Relaxed point defects in PdBi (P63/mmc)

Each is one defect in a periodic cell, named by the atoms that it adds and removes. Nearby atoms may have rearranged, and its site needn't be the most stable one. Unless it was free, the lattice is the bulk crystal's, which may come from another functional.

One interstitial H atom (Bi16HPd16), relaxed in r2SCAN with the lattice free:
33
Lattice="8.5785 0.038 0 4.2563 -7.4482 0 0 -0.0001 -11.404" pbc="T T T"
H 7.753 -6.966 -9.98
Bi 4.284 -4.963 -9.98
Bi 8.579 -4.757 -9.98
Bi 1.997 -1.337 -9.98
Bi 6.414 -1.202 -9.98
Pd 8.511 -7.403 -8.519
Pd 12.8 -7.397 -8.544
Pd 2.165 -3.74 -8.524
Pd 6.394 -3.673 -8.544
Bi 6.36 -6.162 -7.12
Bi 10.674 -6.163 -7.105
Bi 4.262 -2.449 -7.105
Bi 8.549 -2.435 -7.117
Pd 8.524 -7.411 -5.701
Pd 12.82 -7.394 -5.697
Pd 6.401 -3.691 -5.697
Pd 10.691 -3.671 -5.693
Bi 4.261 -4.949 -4.278
Bi 8.546 -4.934 -4.278
Bi 2.134 -1.22 -4.278
Bi 6.42 -1.206 -4.278
Pd 8.524 -7.411 -2.855
Pd 12.82 -7.394 -2.858
Pd 6.401 -3.691 -2.858
Pd 10.691 -3.671 -2.863
Bi 10.674 -6.163 -1.45
Bi 4.262 -2.449 -1.45
Bi 6.36 -6.161 -1.435
Bi 8.549 -2.435 -1.439
Pd 8.511 -7.403 -0.036
Pd 12.801 -7.397 -0.011
Pd 2.165 -3.74 -0.031
Pd 6.394 -3.673 -0.011
